Relaxed structures: amorphous SiO2/HfO2 with an oxide layer of 75% Sr and 25% P

Each slab has the added oxide between SiO2 below and HfO2 above. Learned potentials melted, quenched and relaxed it. DFT then relaxed only its middle, for up to 12 steps.

A slab (Hf24O107P2Si24Sr6), relaxed in r2SCAN:
163
Lattice="10.5 0 0 0 10.5 0 0 0 29" pbc="T T F"
O 4.412 6.795 5.077
O 7.144 5.593 5.178
O 6.762 8.245 5.216
O 9.366 8.758 5.225
O 7.743 0.365 5.41
O 1.712 7.989 5.407
O 1.966 5.513 5.613
Si 6.051 6.814 5.592
O 9.973 4.476 5.659
Si 2.872 6.86 5.797
Si 7.913 9.271 5.805
O 7.751 3.126 5.955
Si 8.308 4.665 5.981
Si 0.274 8.526 6.045
O 5.55 1.588 6.086
Si 7.18 1.645 6.286
Si 0.908 4.649 6.518
O 0.64 10.018 6.536
O 3.124 0.401 6.637
O 1.903 3.441 7.041
Si 4.538 0.977 7.204
O 5.881 6.712 7.204
O 10.245 7.582 7.244
O 8.402 5.485 7.379
O 3.268 7.054 7.375
Si 1.796 0.036 7.507
O 7.734 9.245 7.454
O 4.245 4.676 7.579
O 7.498 1.3 7.864
O 0.429 5.288 7.951
Si 4.544 6.226 7.962
Si 9.655 6.299 8.029
Si 3.195 3.532 8.053
O 5.365 10.351 8.055
O 4.045 2.17 8.162
O 1.057 1.199 8.401
Si 6.973 10.341 8.412
O 2.264 9.379 8.552
O 4.558 6.42 9.536
O 2.894 3.895 9.62
O 9.368 6.58 9.581
Sr 8.227 3.533 9.691
Si 0.702 1.383 9.96
O 0.557 3.043 10.031
O 6.877 5.272 10.022
O 6.939 9.93 9.963
Si 2.694 9.659 10.149
O 9.742 0.857 10.385
O 1.19 5.747 10.434
O 4.29 9.641 10.387
Si 1.629 4.19 10.545
O 1.99 0.603 10.628
Si 5.705 6.085 10.703
Si 10.238 6.307 10.93
Si 5.785 9.256 10.97
O 6.046 7.678 11.123
O 2.063 8.513 11.084
O 7.672 2.167 11.464
O 9.628 4.955 11.683
O 10.301 7.619 11.85
Si 8.92 1.222 11.861
O 5.108 5.329 11.987
O 1.562 3.94 12.185
O 10.106 2.302 12.419
Si 1.152 8.398 12.429
O 5.898 9.907 12.434
Si 10.443 3.847 12.614
O 8.77 0.002 12.81
Sr 6.049 3.113 13.232
O 1.179 9.792 13.272
O 4.406 1.248 13.596
O 1.734 7.382 13.56
Sr 4.038 6.497 13.716
Si 5.064 10.31 13.771
O 10.136 4.2 14.144
O 4.037 9.058 14.181
Sr 2.053 1.708 14.256
O 7.936 2.56 14.617
O 4.678 4.365 14.995
O 2.34 5.192 15.128
Hf 1.761 8.892 15.079
O 5.994 10.159 15.15
Sr 8.7 10.447 15.142
Si 9.356 3.029 15.161
O 10.384 1.819 15.313
Sr 10.403 6.118 15.71
O 5.655 7.079 15.729
O 0.007 8.619 15.669
P 3.434 4.437 15.852
O 8.152 6.944 16.119
O 2.707 10.414 16.09
O 3.072 7.682 16.247
Hf 4.762 8.939 16.212
O 2.909 3.037 16.282
O 9.133 4.057 16.441
P 6.82 6.913 16.753
O 3.699 5.076 17.298
O 6.496 8.258 17.578
O 6.28 2.413 17.726
O 6.622 5.667 17.683
O 1.249 5.413 17.903
O 8.909 1.695 17.991
O 1.253 1.782 18.04
Hf 8.015 3.364 17.964
Hf 2.453 0.101 18.118
Hf 2.601 6.935 18.122
O 1.495 8.709 18.068
O 4.256 9.468 18.161
Hf 2.68 3.354 18.39
O 3.712 1.572 18.705
O 4.302 6.986 19.203
O 9.573 7.04 19.226
Hf 10.306 1.675 19.426
Hf 5.517 2.002 19.439
O 9.444 3.738 19.416
Hf 5.582 5.392 19.517
Hf 5.677 8.722 19.485
O 4.275 3.84 19.561
Hf 0.089 5.383 19.571
Hf 0.094 8.73 19.566
O 9.514 10.332 19.586
O 6.325 0.092 19.888
O 6.82 3.68 19.919
O 1.496 3.65 19.977
O 1.59 6.997 19.999
O 1.567 10.498 19.983
O 6.714 7.077 20.058
O 0.324 1.833 21.615
O 5.57 1.835 21.639
O 0.323 5.332 21.615
O 5.569 5.334 21.637
O 0.322 8.832 21.615
O 5.569 8.833 21.639
O 2.852 1.826 21.824
O 8.097 1.836 21.822
O 2.851 5.328 21.821
O 8.096 5.333 21.823
O 2.852 8.829 21.824
O 8.094 8.834 21.825
Hf 1.738 0.078 22.103
Hf 6.982 0.085 22.12
Hf 1.737 3.578 22.1
Hf 6.982 3.583 22.121
Hf 1.737 7.079 22.1
Hf 6.982 7.082 22.12
Hf 4.317 1.827 23.222
Hf 9.574 1.833 23.202
Hf 4.316 5.328 23.219
Hf 9.574 5.332 23.202
Hf 4.317 8.827 23.222
Hf 9.573 8.832 23.202
O 0.365 0.082 23.57
O 3.169 0.077 23.643
O 5.612 0.081 23.594
O 8.426 0.085 23.637
O 0.368 3.579 23.57
O 3.17 3.578 23.637
O 5.613 3.581 23.596
O 8.428 3.584 23.638
O 0.366 7.083 23.569
O 3.169 7.077 23.638
O 5.613 7.079 23.595
O 8.427 7.082 23.637

A slab (Hf24O107P2Si24Sr6), relaxed in r2SCAN:
163
Lattice="10.5 0 0 0 10.5 0 0 0 29" pbc="T T F"
O 4.008 6.889 5.055
O 0.987 2.714 5.193
O 1.86 5.415 5.181
O 1.375 8.033 5.239
O 0.278 0.039 5.385
O 5.607 4.732 5.425
O 6.736 7.254 5.439
O 9.162 8.438 5.593
Si 5.41 6.345 5.749
Si 2.464 6.873 5.651
O 5.872 1.86 5.776
Si 0.933 4.253 5.814
O 9.908 4.815 5.92
Si 0.179 8.973 5.892
Si 1.073 1.298 6.044
O 6.916 9.828 6.038
Si 6.163 3.413 6.242
Si 7.649 8.38 6.23
O 2.594 0.757 6.265
O 7.766 3.491 6.261
Si 6.219 0.589 6.773
Si 8.824 4.387 7.06
O 1.383 4.031 7.344
O 5.21 6.527 7.347
O 2.664 7.051 7.271
O 4.829 0.07 7.469
O 0.377 8.959 7.49
O 0.527 1.597 7.574
Si 3.307 0.58 7.721
O 5.564 3.476 7.743
O 8.032 5.595 7.74
O 7.77 8.082 7.841
O 7.292 1.156 7.885
Si 3.836 6.4 8.198
O 3.392 2.081 8.343
Si 0.557 3.048 8.323
O 9.531 3.603 8.301
O 3.46 4.846 8.321
Si 4.21 3.451 8.607
O 2.446 10.055 8.683
Si 8.094 6.799 8.775
Si 1.141 9.15 8.884
O 9.586 6.72 9.412
Si 6.81 1.292 9.452
O 1.547 7.689 9.454
O 4.306 6.976 9.68
O 1.087 2.911 9.823
O 6.514 10.188 9.783
O 5.597 2.233 9.871
O 6.96 6.649 9.929
O 0.165 9.731 10.062
O 3.56 3.694 10.239
Si 0.504 6.717 10.22
O 8.06 1.592 10.518
O 1.26 5.349 10.456
Si 5.566 6.926 10.709
Si 2.001 3.903 10.752
Si 6.962 9.511 11.142
O 8.465 8.953 11.256
Si 10.077 9.015 11.39
O 5.838 8.379 11.494
O 0.14 7.513 11.603
O 5.283 5.928 11.955
Si 7.783 1.521 12.11
Sr 4.598 2.927 12.173
O 2.058 3.634 12.308
O 6.859 0.14 12.353
O 0.091 9.823 12.711
O 7.043 2.755 12.76
O 9.217 1.344 12.872
O 3.642 0.922 13.318
Si 5.738 5.859 13.579
O 7.341 5.627 13.698
P 10.025 0.337 13.756
Sr 5.122 9.344 13.805
O 5.19 4.408 14.14
Sr 0.94 3.972 14.426
O 0.603 1.061 14.478
O 5.263 7.104 14.465
Hf 7.309 3.774 14.553
O 9.147 10.041 14.713
P 3.576 1.273 14.786
O 2.682 2.408 15.24
O 5.018 1.601 15.301
O 9.159 4.089 15.31
O 7.815 1.952 15.528
O 3.322 10.434 15.6
O 6.508 9.647 15.875
O 2.033 5.545 15.964
Hf 8.156 0.214 16.455
Sr 4.233 3.855 16.512
O 6.708 4.199 16.517
Sr 1.095 0.042 16.781
Sr 6.262 7.169 16.849
Hf 5.046 0.169 16.966
Hf 8.475 3.403 17.132
O 9.595 1.579 17.424
Si 2.202 6.273 17.361
O 1.745 7.843 17.685
O 4.654 8.881 17.725
O 9.267 9.4 17.701
O 6.724 0.978 17.77
O 3.807 5.987 17.846
O 9.148 5.118 17.972
O 4.156 1.607 18.064
O 1.474 5.404 18.593
O 1.383 1.414 18.81
O 6.941 8.34 19.086
O 8.246 2.851 19.172
Hf 9.955 1.567 19.496
Hf 10.214 5.223 19.518
Hf 1.53 8.515 19.628
Hf 8.727 8.938 19.585
O 3.002 9.815 19.627
Hf 3.124 1.612 19.735
Hf 6.681 1.703 19.689
Hf 4.907 8.677 19.676
O 8.244 0.318 19.94
O 2.943 3.536 19.86
Hf 3.51 5.424 19.854
O 10.24 7.234 20.007
O 0.17 10.083 20.147
O 5.478 0.048 20.225
O 5.556 3.216 20.223
O 0.105 3.38 20.211
O 5.157 6.741 20.198
O 2.503 7.032 20.383
O 4.073 1.647 21.831
O 9.324 1.65 21.819
O 4.073 5.146 21.831
O 9.327 5.152 21.816
O 4.069 8.654 21.831
O 9.323 8.661 21.817
O 6.601 1.648 22.025
O 1.355 1.651 22.022
O 1.356 5.148 22.018
O 6.601 5.151 22.017
O 1.353 8.652 22.024
O 6.599 8.651 22.018
Hf 0.241 3.399 22.302
Hf 5.488 3.399 22.311
Hf 0.242 6.9 22.3
Hf 5.487 6.9 22.311
Hf 0.239 10.403 22.304
Hf 5.485 10.4 22.314
Hf 2.825 1.647 23.417
Hf 8.079 1.649 23.407
Hf 2.824 5.146 23.415
Hf 8.078 5.151 23.401
Hf 2.823 8.649 23.417
Hf 8.076 8.651 23.403
O 1.677 3.4 23.838
O 4.121 3.395 23.787
O 6.932 3.403 23.832
O 9.372 3.401 23.772
O 1.68 6.897 23.832
O 4.122 6.898 23.787
O 6.933 6.902 23.831
O 9.374 6.903 23.769
O 1.677 10.401 23.838
O 4.121 10.399 23.792
O 6.931 10.398 23.836
O 9.373 10.403 23.78

A slab (Hf24O107P2Si24Sr6), relaxed in r2SCAN:
163
Lattice="10.5 0 0 0 10.5 0 0 0 29" pbc="T T F"
O 7.545 0.778 5.096
O 10.329 0.141 5.212
O 1.851 8.677 5.324
O 4.796 1.503 5.44
O 2.401 5.958 5.542
O 2.276 0.732 5.59
O 6.737 3.185 5.608
Si 8.825 0.057 5.824
O 4.416 7.71 5.825
O 8.548 8.969 5.819
Si 6.364 1.635 5.853
Si 1.202 10.078 5.917
O 6.147 5.694 6.02
Si 2.773 7.508 5.977
O 2.776 3.269 6.1
Si 3.366 1.736 6.207
Si 2.027 4.667 6.51
O 0.393 4.509 6.556
Si 6.69 4.343 6.72
O 9.346 6.672 6.76
Si 5.548 6.995 6.781
Si 8.456 7.984 7.085
O 8.212 4.478 7.263
O 6.854 7.806 7.293
O 8.913 0.657 7.356
O 6.475 1.238 7.435
Si 9.656 5.201 7.371
O 0.888 9.844 7.508
O 2.497 7.604 7.577
O 3.584 1.217 7.722
O 5.593 3.934 7.863
O 2.55 5.073 7.998
O 4.798 6.534 8.142
Si 7.773 1.135 8.419
O 9.142 8.653 8.39
Si 3.217 6.475 8.488
Si 0.05 9.358 8.81
O 10.115 5.268 8.919
O 8.544 2.319 9.212
Si 3.578 1.437 9.271
O 7.399 0.011 9.53
O 3.888 2.999 9.457
O 10.175 0.271 9.623
Si 5.359 3.677 9.555
O 4.601 0.417 10.012
O 2.198 1.135 10.034
O 0.588 8.479 10.049
O 3.145 6.823 10.06
Si 9.581 1.653 10.283
O 5.553 5.008 10.322
Si 9.985 5.261 10.559
O 6.002 2.439 10.662
O 0.269 2.559 10.826
O 1.061 5.201 11.011
Si 7.83 10.351 11.082
O 8.874 4.34 11.158
O 9.584 6.742 11.238
Si 5.332 1.083 11.291
Si 1.69 1.988 11.295
Si 10.077 8.262 11.33
O 8.608 8.992 11.393
P 3.701 6.986 11.497
O 8.737 1.109 11.575
O 2.642 3.223 11.7
O 5.084 7.464 11.711
O 6.437 0.009 11.91
Sr 7.069 5.71 11.931
Si 2.06 4.657 12.118
O 2.683 8.003 12.069
O 3.377 5.649 12.229
O 4.298 1.08 12.569
O 1.613 1.113 12.65
O 0.354 8.794 12.662
Si 1.818 8.55 13.341
Si 2.963 0.872 13.548
O 1.396 4.541 13.568
O 2.785 9.753 13.885
O 6.05 4.941 14.139
Sr 5.584 9.197 14.053
O 7.228 7.19 14.191
O 1.608 7.508 14.518
O 3.188 1.62 14.901
P 6.145 6.282 14.89
O 4.854 7.071 14.915
Sr 8.866 1.315 15.176
Hf 1.528 5.658 15.161
O 6.78 0.187 15.517
Sr 4.723 3.337 15.621
Sr 8.997 7.763 15.906
O 9.93 9.982 15.894
O 10.346 5.577 16.086
O 3.018 5.072 16.203
O 6.682 5.971 16.321
Sr 3.052 0.165 17.113
O 5.135 1.676 17.356
Hf 6.602 0.215 17.526
O 1.005 1.224 17.615
O 8.476 1.225 17.562
O 1.236 8.977 17.698
O 5.113 9.31 17.651
O 8.346 3.834 17.78
O 8.176 9.12 17.783
O 1.348 3.771 17.855
Hf 10.127 10.32 17.878
O 4.922 4.292 17.968
Hf 10.125 4.904 18.066
Hf 6.813 5.17 18.242
Hf 2.929 5.103 18.265
O 8.721 6.373 18.348
O 1.079 6.155 18.745
O 3.448 6.954 18.75
O 3.171 1.504 19.243
O 6.367 6.816 19.239
Hf 1.313 2.31 19.316
Hf 4.888 2.546 19.265
Hf 1.557 8.01 19.336
Hf 4.88 8.275 19.331
O 6.602 1.384 19.39
Hf 8.385 2.379 19.355
Hf 8.17 8.006 19.416
O 10.04 1.211 19.648
O 10.096 8.874 19.729
O 10.065 3.831 19.815
O 6.702 3.923 19.848
O 3.131 3.96 19.873
O 3.126 9.21 19.885
O 6.627 9.25 19.914
O 1.365 2.712 21.511
O 4.866 2.712 21.509
O 8.368 2.714 21.507
O 1.358 7.963 21.504
O 4.867 7.962 21.504
O 8.377 7.964 21.504
O 1.363 5.238 21.7
O 4.864 5.237 21.701
O 8.365 5.24 21.696
O 1.365 10.491 21.698
O 4.866 10.487 21.7
O 8.368 10.49 21.695
Hf 3.112 4.123 21.994
Hf 6.615 4.124 21.99
Hf 10.113 4.121 21.991
Hf 3.113 9.376 21.987
Hf 6.618 9.375 21.985
Hf 10.116 9.371 21.989
Hf 1.365 1.457 23.093
Hf 4.866 1.459 23.09
Hf 8.368 1.457 23.089
Hf 1.362 6.71 23.088
Hf 4.865 6.71 23.087
Hf 8.367 6.71 23.087
O 3.115 0.311 23.514
O 6.617 0.31 23.513
O 10.115 0.306 23.516
O 10.111 2.749 23.465
O 3.115 2.752 23.466
O 6.617 2.751 23.462
O 3.114 5.563 23.516
O 6.615 5.562 23.514
O 10.112 5.558 23.516
O 3.111 8.003 23.455
O 6.618 8.002 23.455
O 10.116 8.001 23.466

A slab (Hf24O107P2Si24Sr6), relaxed in r2SCAN:
163
Lattice="10.5 0 0 0 10.5 0 0 0 29" pbc="T T F"
O 3.939 5.173 5.085
O 6.318 6.711 5.062
O 8.316 8.392 5.24
O 1.421 1.264 5.316
O 9.181 1.003 5.382
O 1.202 4.577 5.38
O 3.978 0.631 5.517
O 5.67 9.144 5.548
O 0.269 9.429 5.516
O 8.992 4.563 5.578
O 10.44 6.802 5.588
O 6.534 1.057 5.741
Si 5.37 5.598 5.753
Si 6.825 8.054 5.823
Si 0.126 0.5 5.899
O 6.305 4.277 5.91
Si 9.786 8.22 5.947
Si 2.709 4.539 5.973
Si 10.389 5.257 6.061
Si 5.329 0.082 6.191
Si 2.78 1.459 6.185
O 3.137 3.019 6.27
Si 7.97 1.132 6.463
Si 7.769 4.099 6.568
O 8.038 2.604 7.098
O 4.993 6.322 7.154
O 2.613 5.385 7.357
O 0.086 0.824 7.512
O 7.034 8.044 7.452
O 9.595 8.329 7.562
O 8.042 10.459 7.575
O 2.591 0.856 7.686
O 10.423 5.112 7.695
O 5.168 0.045 7.814
O 7.86 4.992 7.918
Si 8.206 8.943 8.141
Si 3.793 6.082 8.197
Si 1.27 0.757 8.613
Si 9.235 4.966 8.787
O 3.227 7.384 8.957
O 4.378 4.962 9.268
Si 5.054 0.055 9.436
O 1.189 9.87 9.363
O 0.935 1.976 9.615
O 6.34 3.137 9.74
O 9.058 6.298 9.66
O 8.3 8.81 9.748
O 9.659 3.931 9.931
O 8.747 1.6 9.973
O 4.955 8.996 9.992
O 6.445 0.575 10.106
O 3.805 0.812 10.143
Si 10.073 2.44 10.369
Si 5.125 4.036 10.383
Si 3.682 8.034 10.373
Si 7.234 1.979 10.526
Si 9.162 7.614 10.552
O 0.224 7.968 10.727
Si 1.1 9.29 10.858
O 4.091 3.089 11.199
O 2.613 8.891 11.214
O 4.052 6.869 11.377
O 5.793 5.001 11.523
Si 3.879 1.528 11.67
O 10.469 2.417 11.947
O 8.48 7.46 11.947
O 0.493 10.333 11.923
O 7.422 2.418 12.039
Sr 6.623 9.024 11.964
O 5.005 0.832 12.544
O 2.431 1.505 12.481
Si 4.97 6.107 12.467
Si 0.834 1.232 12.696
Sr 8.014 5.385 12.884
O 6.077 7.037 13.068
O 4.093 5.336 13.585
O 7.835 9.588 13.889
Sr 6.873 1.419 14.057
O 0.33 1.235 14.23
O 10.224 9.012 14.75
O 9.711 5.608 14.868
O 5.224 2.908 14.979
P 8.712 9.187 15.047
O 6.801 5.269 15.108
Hf 4.909 4.838 15.311
O 3.83 7.761 15.272
O 4.308 10.391 15.29
Sr 0.376 3.502 15.645
Hf 3.78 1.821 15.871
O 8.207 7.965 15.857
P 3.696 9.099 15.922
O 3.053 3.871 16.038
Sr 1.065 7.123 16.012
O 8.701 10.452 15.994
Hf 0.432 0.111 16.091
O 2.167 9.369 16.087
O 1.902 1.497 16.234
Hf 8.347 5.731 16.301
O 8.435 3.595 16.51
O 4.398 9.09 17.331
O 4.983 5.219 17.428
O 10.031 5.437 17.504
O 10.432 9.1 17.471
O 10.273 1.64 17.569
O 4.371 2.147 17.704
O 2.086 5.653 17.986
Hf 3.333 4.14 18.06
O 7.418 6.497 18.125
Sr 7.923 9.17 18.128
Hf 8.553 2.726 18.224
O 7.266 1.172 18.404
O 2.25 7.918 18.997
O 1.803 3.387 19.124
O 7.003 3.697 19.098
Hf 6.056 5.565 19.137
O 2.089 0.023 19.196
Hf 0.515 5.308 19.165
Hf 3.858 8.938 19.221
Hf 0.916 1.603 19.307
Hf 5.668 1.982 19.271
Hf 0.626 8.922 19.302
O 9.837 3.548 19.665
O 4.578 3.803 19.741
O 4.849 7.217 19.721
O 10.138 7.152 19.749
O 4.78 0.211 19.785
O 9.957 0.163 19.802
O 0.725 1.919 21.4
O 5.976 1.92 21.402
O 0.726 5.429 21.398
O 5.976 5.425 21.402
O 0.727 8.926 21.399
O 5.976 8.926 21.402
O 3.448 1.929 21.596
O 8.698 1.93 21.596
O 3.449 5.429 21.597
O 8.697 5.429 21.594
O 3.448 8.928 21.595
O 8.7 8.927 21.595
Hf 4.564 0.179 21.885
Hf 9.814 0.179 21.883
Hf 4.563 3.679 21.889
Hf 9.811 3.68 21.885
Hf 4.564 7.18 21.886
Hf 9.814 7.179 21.883
Hf 1.978 1.926 22.985
Hf 7.228 1.926 22.986
Hf 1.977 5.428 22.984
Hf 7.228 5.428 22.986
Hf 1.978 8.927 22.984
Hf 7.23 8.927 22.986
O 0.684 0.178 23.356
O 3.125 0.178 23.409
O 5.936 0.179 23.358
O 8.376 0.177 23.409
O 0.685 3.68 23.354
O 3.126 3.678 23.412
O 5.935 3.678 23.36
O 8.376 3.68 23.412
O 0.684 7.18 23.356
O 3.126 7.178 23.41
O 5.935 7.182 23.358
O 8.377 7.176 23.41

A slab (Hf24O107P2Si24Sr6), relaxed in r2SCAN:
163
Lattice="10.5 0 0 0 10.5 0 0 0 30" pbc="T T F"
O 1.486 5.811 5.385
O 2.027 2.975 5.64
O 1.448 0.438 5.678
O 0.643 8.482 5.741
O 9.312 0.175 6.059
O 3.98 1.221 6.056
O 10.128 4.132 6.137
Si 1.259 4.335 6.098
O 6.756 0.891 6.221
Si 1.515 7.2 6.294
O 5.111 9.277 6.302
Si 0.287 9.986 6.3
Si 2.407 1.551 6.374
O 3.102 7.544 6.507
Si 5.26 0.381 6.627
Si 8.188 0.898 7.033
Si 4.492 8.036 7.185
O 7.865 5.227 7.314
O 8.543 2.497 7.36
Si 9.067 4.085 7.393
O 5.612 6.841 7.381
O 1.867 4.511 7.601
O 0.76 6.857 7.7
O 0.387 9.993 7.923
O 2.063 1.444 8.004
O 5.217 0.581 8.227
Si 6.961 6.324 8.18
O 8.077 10.421 8.378
Si 0.943 5.465 8.521
O 10.018 4.666 8.644
O 7.754 7.709 8.612
O 4.125 8.691 8.642
Si 0.948 0.635 8.925
Si 7.757 9.155 9.33
Si 4.861 9.972 9.335
O 10.374 1.776 9.477
O 6.586 5.45 9.489
O 1.584 5.774 9.944
O 6.295 9.493 9.998
O 8.283 3.466 10.252
O 1.503 10.443 10.283
O 8.831 8.887 10.496
O 4.017 10.373 10.64
Si 9.54 2.507 10.716
Si 7.555 4.89 10.69
O 2.598 8.081 10.787
O 8.629 6.114 10.871
Si 1.666 6.814 11.178
Si 2.616 9.651 11.156
Si 9.143 7.545 11.383
O 0.228 7.436 11.53
O 9.002 1.238 11.61
O 10.422 3.428 11.717
O 6.72 4.773 12.027
O 2.235 6.045 12.436
O 2.705 9.79 12.743
Sr 5.816 0.158 12.754
O 5.925 2.354 12.761
O 4.211 4.362 12.755
O 8.432 7.883 12.812
Si 9.461 0.728 13.084
Si 5.766 3.891 13.088
O 10.288 9.801 13.185
Si 0.16 3.458 13.363
Si 2.833 4.863 13.359
O 1.773 3.652 13.501
O 10.22 1.92 13.837
O 8.118 10.465 13.762
Si 8.997 9.018 13.885
O 9.848 4.438 14.296
Si 3.063 9.573 14.343
O 6.178 4.44 14.519
O 4.618 9.703 14.607
O 3.01 5.565 14.822
Sr 8.014 5.955 14.808
O 2.488 8.069 14.839
O 2.238 0.323 14.991
O 9.029 8.276 15.25
P 3.078 6.846 15.728
O 4.5 7.091 16.102
O 0.229 0.436 16.444
P 1.736 0.582 16.492
Sr 9.884 2.963 16.752
Sr 5.716 4.211 16.843
O 2.2 1.967 16.931
O 2.107 6.604 16.866
Sr 0.125 8.407 17.015
O 7.581 5.914 17.098
O 7.603 2.624 17.197
Sr 5.022 9.282 17.222
O 2.38 9.842 17.206
O 1.3 4.294 18.83
O 6.44 0.578 18.879
O 9.087 4.226 18.906
O 3.836 4.335 18.86
O 6.505 8.005 18.859
O 9.082 7.966 18.922
O 3.771 0.767 19.027
O 1.277 7.86 19.04
O 3.786 7.949 18.974
O 1.25 0.825 19.102
O 8.99 0.752 19.051
O 6.54 4.317 19.055
Hf 7.696 6.069 19.054
Hf 7.656 2.488 19.155
Hf 2.432 6.06 19.226
Hf 2.433 2.55 19.267
Hf 2.401 9.615 19.46
Hf 7.708 9.577 19.489
Hf 5.105 0.793 20.531
Hf 5.102 4.329 20.498
Hf 10.326 4.312 20.477
Hf 5.116 7.822 20.52
Hf 10.328 0.869 20.566
O 6.172 2.504 20.646
O 6.204 6.133 20.608
Hf 10.34 7.784 20.555
O 0.994 2.626 20.729
O 1.005 6.031 20.672
O 3.663 2.604 20.923
O 3.668 6.069 20.888
O 8.966 6.091 20.871
O 6.243 9.548 20.904
O 0.935 9.566 20.854
O 8.953 2.577 20.953
O 8.954 9.541 21.044
O 3.696 9.572 21.02
O 10.075 0.83 22.64
O 4.832 4.323 22.65
O 10.077 4.327 22.644
O 10.079 7.824 22.645
O 4.828 0.82 22.652
O 4.832 7.815 22.655
O 2.301 0.815 22.836
O 7.547 0.83 22.844
O 2.302 4.315 22.838
O 7.55 4.332 22.849
O 2.306 7.814 22.843
O 7.55 7.827 22.847
Hf 3.418 2.567 23.13
Hf 8.663 2.58 23.129
Hf 3.42 6.063 23.133
Hf 8.665 6.079 23.133
Hf 3.418 9.566 23.135
Hf 8.663 9.579 23.127
Hf 0.828 0.818 24.224
Hf 6.079 0.825 24.238
Hf 0.829 4.316 24.228
Hf 6.079 4.325 24.24
Hf 0.83 7.816 24.229
Hf 6.081 7.823 24.242
O 4.785 2.575 24.607
O 10.036 2.575 24.6
O 4.782 6.067 24.615
O 10.033 6.074 24.606
O 4.782 9.572 24.614
O 10.032 9.579 24.599
O 1.977 2.564 24.651
O 7.228 2.577 24.66
O 1.974 6.063 24.652
O 7.227 6.079 24.666
O 1.973 9.565 24.652
O 7.225 9.577 24.657

A slab (Hf24O107P2Si24Sr6), relaxed in r2SCAN:
163
Lattice="10.5 0 0 0 10.5 0 0 0 30" pbc="T T F"
O 1.109 0.936 5.544
O 3.78 10.468 5.466
O 6.567 9.819 5.724
O 9.047 0.356 5.755
O 8.426 7.992 5.883
Si 2.573 0.771 6.225
Si 8.095 9.594 6.256
Si 10.237 1.318 6.379
O 10.096 2.97 6.389
O 6.473 6.124 6.381
Si 5.128 10.182 6.39
O 3.135 2.263 6.564
O 8.878 5.301 6.628
Si 7.968 6.648 6.738
O 5.051 3.951 6.909
O 5.435 1.147 7.072
O 4.681 8.892 7.275
Si 4.541 2.48 7.36
Si 9.962 4.317 7.352
Si 5.628 5.337 7.532
O 0.673 5.413 7.631
O 2.347 10.496 7.661
O 10.433 0.871 7.934
O 8.275 9.634 7.869
O 2.32 7.533 8.05
O 4.578 6.407 8.14
O 7.896 7.128 8.307
Si 3.906 7.888 8.289
Si 0.96 6.769 8.525
O 10.276 7.886 8.513
O 6.603 4.826 8.73
Si 1.273 0.52 8.765
O 9.624 3.639 8.799
Si 8.754 8.41 8.821
O 4.354 2.448 8.966
O 1.859 1.799 9.531
Si 7.122 6.091 9.682
O 4.129 8.324 9.824
O 1.438 6.141 9.93
O 1.047 9.842 9.897
Si 3.283 2.253 10.134
O 8.604 5.705 10.116
Si 9.233 4.241 10.269
O 8.51 8.702 10.323
O 6.302 6.864 10.72
O 8.095 3.25 10.822
O 4.02 1.145 11.05
O 2.911 3.569 10.968
O 10.362 4.715 11.339
Si 0.875 6.041 11.426
Si 1.137 9.156 11.401
Si 4.153 8.279 11.462
O 6.772 1.076 11.651
O 0.487 7.614 11.705
O 2.705 9.027 11.806
Si 5.235 0.605 11.948
O 5.254 9.498 11.92
Si 7.459 2.504 12.095
O 0.468 10.188 12.424
Si 2.311 3.831 12.455
O 1.903 5.412 12.524
Sr 7.626 8.464 12.505
O 4.338 7.201 12.595
O 6.155 3.281 12.711
O 1.061 2.835 12.798
O 8.749 2.292 13.052
O 3.562 3.523 13.432
O 4.861 1.126 13.472
Si 10.224 2.538 13.693
Si 4.965 2.762 13.782
Si 0.067 10.013 14.037
O 9.14 9.353 14.103
Sr 5.468 5.737 14.41
O 0.062 1.175 14.521
Sr 3.737 9.146 14.483
O 10.174 3.82 14.722
O 7.798 4.76 14.766
O 1.282 9.332 14.853
O 5.965 7.98 15.007
O 5.36 3.175 15.22
P 8.964 4.492 15.671
O 3.698 6.001 16.116
O 9.564 5.727 16.288
Sr 6.54 1.585 16.514
Sr 0.837 7.519 16.531
O 4.648 10.09 16.543
Sr 0.886 2.28 16.64
O 8.792 3.297 16.654
Hf 6.173 8.737 16.799
O 2.95 3.631 16.904
O 7.72 9.991 16.889
P 3.28 5.132 17.278
O 2.015 5.65 17.947
O 7.258 7.709 18.242
O 2.085 8.77 18.17
O 2.392 1.276 18.32
O 4.426 4.814 18.337
O 10.163 1.274 18.388
O 4.897 8.433 18.433
O 5.01 1.414 18.507
O 7.455 4.827 18.539
O 9.896 8.29 18.451
O 7.682 1.48 18.607
Hf 3.586 9.998 18.645
Hf 8.809 10.149 18.647
O 10.068 4.826 18.747
Hf 3.617 2.85 18.802
Hf 8.736 6.47 18.93
Hf 8.719 3.205 18.995
O 2.005 3.251 19.92
Hf 0.935 1.298 20.032
Hf 6.099 8.153 20.027
Hf 1.016 8.431 19.968
O 7.338 9.918 19.99
Hf 6.269 1.269 20.102
Hf 6.065 4.915 20.077
Hf 1.078 5.138 20.077
O 2.067 6.783 20.283
O 2.153 10.139 20.284
O 7.259 3.143 20.402
O 7.406 6.53 20.439
O 4.824 10.114 20.437
O 10.072 10.147 20.414
O 10.001 2.89 20.521
O 4.754 3.14 20.466
O 4.894 6.548 20.525
O 10.059 6.659 20.491
O 0.711 4.845 22.148
O 0.708 1.348 22.15
O 5.961 1.349 22.156
O 5.96 4.85 22.157
O 0.71 8.346 22.15
O 5.964 8.346 22.154
O 8.681 1.35 22.344
O 8.683 4.852 22.343
O 8.685 8.35 22.344
O 3.436 1.351 22.352
O 3.434 4.852 22.351
O 3.433 8.353 22.352
Hf 4.55 3.103 22.641
Hf 9.798 3.1 22.63
Hf 4.548 6.603 22.642
Hf 9.8 6.601 22.631
Hf 4.549 10.101 22.643
Hf 9.799 10.101 22.632
Hf 7.215 1.348 23.738
Hf 1.962 1.35 23.736
Hf 1.962 4.848 23.736
Hf 7.217 4.851 23.738
Hf 1.96 8.349 23.738
Hf 7.217 8.347 23.738
O 0.668 3.101 24.104
O 5.922 3.103 24.113
O 0.668 6.6 24.105
O 5.921 6.605 24.112
O 0.669 10.1 24.105
O 5.923 10.099 24.113
O 3.11 3.101 24.164
O 8.363 3.101 24.156
O 3.108 6.601 24.165
O 8.365 6.599 24.161
O 3.109 10.101 24.167
O 8.364 10.099 24.159
